Relaxed structures from a DFT study of these cases:
- a parallel bilayer of H-MoTe2 in AbA BcB stacking; under a vertical pressure of 8 GPa, sites lettered from the bottom, anions in capitals
- a parallel bilayer of H-MoTe2 midway between AbA BcB and AbA CaC stacking; under a vertical pressure of 8 GPa, sites lettered from the bottom, anions in capitals
- a parallel bilayer of H-MoTe2 in AbA AbA stacking; under a vertical pressure of 8 GPa, sites lettered from the bottom, anions in capitals
- a parallel bilayer of H-MoTe2 sliding from AbA BcB to AbA CaC stacking; under a vertical pressure of 8 GPa, sites lettered from the bottom, anions in capitals
- a parallel bilayer of H-MoTe2 with its upper layer shifted 1/6 of the cell's long diagonal from AbA AbA stacking; under a vertical pressure of 8 GPa, sites lettered from the bottom, anions in capitals
- a parallel bilayer of H-MoTe2 with its upper layer shifted 5/12 of the cell's long diagonal from AbA AbA stacking; under a vertical pressure of 8 GPa, sites lettered from the bottom, anions in capitals

They can include metastable forms, forms that only their symmetry keeps from distorting, and reference structures, such as a clean host or a free molecule. Many lattices were held, and may come from another functional.

A free-standing sheet (2 Mo and 4 Te atoms), relaxed in r2SCAN+rVV10 under a vertical pressure of 8 GPa:
6
Lattice="3.0624 -1.7681 0 3.0624 1.7681 0 0 0 25" pbc="T T F"
Te 0 0 7.175
Mo 2.042 0 8.936
Te 0 0 10.706
Te 0 0 14.294
Mo 2.042 0 16.064
Te 0 0 17.825

A free-standing sheet (2 Mo and 4 Te atoms), relaxed in r2SCAN+rVV10 with the layers' lateral shift held under a vertical pressure of 8 GPa:
6
Lattice="3.0624 -1.7681 0 3.0624 1.7681 0 0 0 25" pbc="T T F"
Te 0.02 0 7.33
Mo 2.044 0 9.09
Te 6.103 0 10.859
Te 1.042 0 14.142
Mo 3.06 0 15.909
Te 1.002 0 17.671

A free-standing sheet (2 Mo and 4 Te atoms), relaxed in r2SCAN+rVV10 under a vertical pressure of 8 GPa:
6
Lattice="3.0624 -1.7681 0 3.0624 1.7681 0 0 0 25" pbc="T T F"
Te 0 0 7.515
Mo 2.042 0 9.273
Te 0 0 11.043
Te 2.042 0 13.961
Mo 4.083 0 15.723
Te 2.042 0 17.486

A free-standing sheet (2 Mo and 4 Te atoms), relaxed in r2SCAN+rVV10 with the layers' lateral shift held under a vertical pressure of 8 GPa:
6
Lattice="3.0624 -1.7681 0 3.0624 1.7681 0 0 0 25" pbc="T T F"
Te 6.117 0 7.485
Mo 2.042 0 9.244
Te 0.008 0 11.013
Te 2.545 0 13.99
Mo 4.595 0 15.754
Te 2.558 0 17.516

A free-standing sheet (2 Mo and 4 Te atoms), relaxed in r2SCAN+rVV10 with the layers' lateral shift held under a vertical pressure of 8 GPa:
6
Lattice="3.0624 -1.7681 0 3.0624 1.7681 0 0 0 25" pbc="T T F"
Te 6.124 0 7.455
Mo 2.042 0 9.216
Te 0.001 0 10.982
Te 3.063 0 14.018
Mo 5.105 0 15.784
Te 3.061 0 17.545

A free-standing sheet (2 Mo and 4 Te atoms), relaxed in rev-vdW-DF2 under a vertical pressure of 8 GPa:
6
Lattice="3.0509 -1.7614 0 3.0509 1.7614 0 0 0 25" pbc="T T F"
Te 0 0 7.167
Mo 2.034 0 8.944
Te 0 0 10.732
Te 0 0 14.268
Mo 2.034 0 16.056
Te 0 0 17.833

A free-standing sheet (2 Mo and 4 Te atoms), relaxed in rev-vdW-DF2 with the layers' lateral shift held under a vertical pressure of 8 GPa:
6
Lattice="3.0509 -1.7614 0 3.0509 1.7614 0 0 0 25" pbc="T T F"
Te 0.022 0 7.322
Mo 2.036 0 9.099
Te 6.078 0 10.885
Te 1.04 0 14.115
Mo 3.049 0 15.9
Te 0.997 0 17.678

A free-standing sheet (2 Mo and 4 Te atoms), relaxed in rev-vdW-DF2 under a vertical pressure of 8 GPa:
6
Lattice="3.0509 -1.7614 0 3.0509 1.7614 0 0 0 25" pbc="T T F"
Te 0 0 7.512
Mo 2.034 0 9.286
Te 0 0 11.075
Te 2.034 0 13.929
Mo 4.068 0 15.709
Te 2.034 0 17.488

A free-standing sheet (2 Mo and 4 Te atoms), relaxed in rev-vdW-DF2 with the layers' lateral shift held under a vertical pressure of 8 GPa:
6
Lattice="3.0509 -1.7614 0 3.0509 1.7614 0 0 0 25" pbc="T T F"
Te 6.092 0 7.481
Mo 2.034 0 9.255
Te 0.009 0 11.043
Te 2.534 0 13.96
Mo 4.578 0 15.741
Te 2.549 0 17.52

A free-standing sheet (2 Mo and 4 Te atoms), relaxed in rev-vdW-DF2 with the layers' lateral shift held under a vertical pressure of 8 GPa:
6
Lattice="3.0509 -1.7614 0 3.0509 1.7614 0 0 0 25" pbc="T T F"
Te 6.1 0 7.451
Mo 2.035 0 9.228
Te 0.001 0 11.012
Te 3.052 0 13.988
Mo 5.085 0 15.772
Te 3.049 0 17.549

A free-standing sheet (2 Mo and 4 Te atoms), relaxed in optB86b-vdW under a vertical pressure of 8 GPa:
6
Lattice="3.047 -1.7592 0 3.047 1.7592 0 0 0 25" pbc="T T F"
Te 0 0 7.165
Mo 2.031 0 8.943
Te 0 0 10.731
Te 0 0 14.269
Mo 2.031 0 16.057
Te 0 0 17.835

A free-standing sheet (2 Mo and 4 Te atoms), relaxed in optB86b-vdW with the layers' lateral shift held under a vertical pressure of 8 GPa:
6
Lattice="3.047 -1.7592 0 3.047 1.7592 0 0 0 25" pbc="T T F"
Te 0.021 0 7.319
Mo 2.034 0 9.096
Te 6.07 0 10.884
Te 1.038 0 14.117
Mo 3.045 0 15.903
Te 0.996 0 17.681

A free-standing sheet (2 Mo and 4 Te atoms), relaxed in optB86b-vdW under a vertical pressure of 8 GPa:
6
Lattice="3.047 -1.7592 0 3.047 1.7592 0 0 0 25" pbc="T T F"
Te 0 0 7.509
Mo 2.031 0 9.284
Te 0 0 11.074
Te 2.031 0 13.93
Mo 4.063 0 15.711
Te 2.031 0 17.491

A free-standing sheet (2 Mo and 4 Te atoms), relaxed in optB86b-vdW with the layers' lateral shift held under a vertical pressure of 8 GPa:
6
Lattice="3.047 -1.7592 0 3.047 1.7592 0 0 0 25" pbc="T T F"
Te 6.085 0 7.478
Mo 2.031 0 9.253
Te 0.009 0 11.041
Te 2.531 0 13.961
Mo 4.572 0 15.743
Te 2.546 0 17.523

A free-standing sheet (2 Mo and 4 Te atoms), relaxed in optB86b-vdW with the layers' lateral shift held under a vertical pressure of 8 GPa:
6
Lattice="3.047 -1.7592 0 3.047 1.7592 0 0 0 25" pbc="T T F"
Te 6.092 0 7.447
Mo 2.032 0 9.225
Te 0.001 0 11.01
Te 3.048 0 13.99
Mo 5.079 0 15.775
Te 3.045 0 17.553

A free-standing sheet (2 Mo and 4 Te atoms), relaxed in LDA under a vertical pressure of 8 GPa:
6
Lattice="3.0005 -1.7324 0 3.0005 1.7324 0 0 0 25" pbc="T T F"
Te 0 0 7.2
Mo 2 0 8.966
Te 0 0 10.741
Te 0 0 14.259
Mo 2 0 16.034
Te 0 0 17.8

A free-standing sheet (2 Mo and 4 Te atoms), relaxed in LDA with the layers' lateral shift held under a vertical pressure of 8 GPa:
6
Lattice="3.0005 -1.7324 0 3.0005 1.7324 0 0 0 25" pbc="T T F"
Te 0.021 0 7.361
Mo 2.002 0 9.126
Te 5.978 0 10.901
Te 1.021 0 14.1
Mo 2.999 0 15.873
Te 0.981 0 17.64

A free-standing sheet (2 Mo and 4 Te atoms), relaxed in LDA under a vertical pressure of 8 GPa:
6
Lattice="3.0005 -1.7324 0 3.0005 1.7324 0 0 0 25" pbc="T T F"
Te 0 0 7.56
Mo 2 0 9.323
Te 0 0 11.102
Te 2 0 13.903
Mo 4.001 0 15.672
Te 2 0 17.44

A free-standing sheet (2 Mo and 4 Te atoms), relaxed in LDA with the layers' lateral shift held under a vertical pressure of 8 GPa:
6
Lattice="3.0005 -1.7324 0 3.0005 1.7324 0 0 0 25" pbc="T T F"
Te 5.991 0 7.527
Mo 2 0 9.29
Te 0.01 0 11.067
Te 2.492 0 13.936
Mo 4.502 0 15.706
Te 2.508 0 17.474

A free-standing sheet (2 Mo and 4 Te atoms), relaxed in LDA with the layers' lateral shift held under a vertical pressure of 8 GPa:
6
Lattice="3.0005 -1.7324 0 3.0005 1.7324 0 0 0 25" pbc="T T F"
Te 5.999 0 7.494
Mo 2.001 0 9.26
Te 0.001 0 11.033
Te 3.002 0 13.967
Mo 5.001 0 15.74
Te 2.999 0 17.506

A free-standing sheet (2 Mo and 4 Te atoms), relaxed in r2SCAN+rVV10 with the layers' lateral shift held under a vertical pressure of 8 GPa:
6
Lattice="3.0624 -1.7681 0 3.0624 1.7681 0 0 0 25" pbc="T T F"
Te 3.061 1.75 7.404
Mo 2.042 -0.002 9.165
Te 3.063 -1.748 10.933
Te 3.063 0.422 14.067
Mo 5.104 0.444 15.835
Te 3.061 0.46 17.596
